Relaxed crystal structures

CaLa2Se4 (Fd-3m), relaxed in r2SCAN+rVV10:
{"group": "Fd-3m", "origin": 2, "cell": {"a": 12.397}, "sites": [["Ca", "8a", 0.125, 0.125, 0.125], ["La", "16d", 0.5, 0.5, 0.5], ["Se", "32e", 0.2578, 0.2578, 0.2578]]}
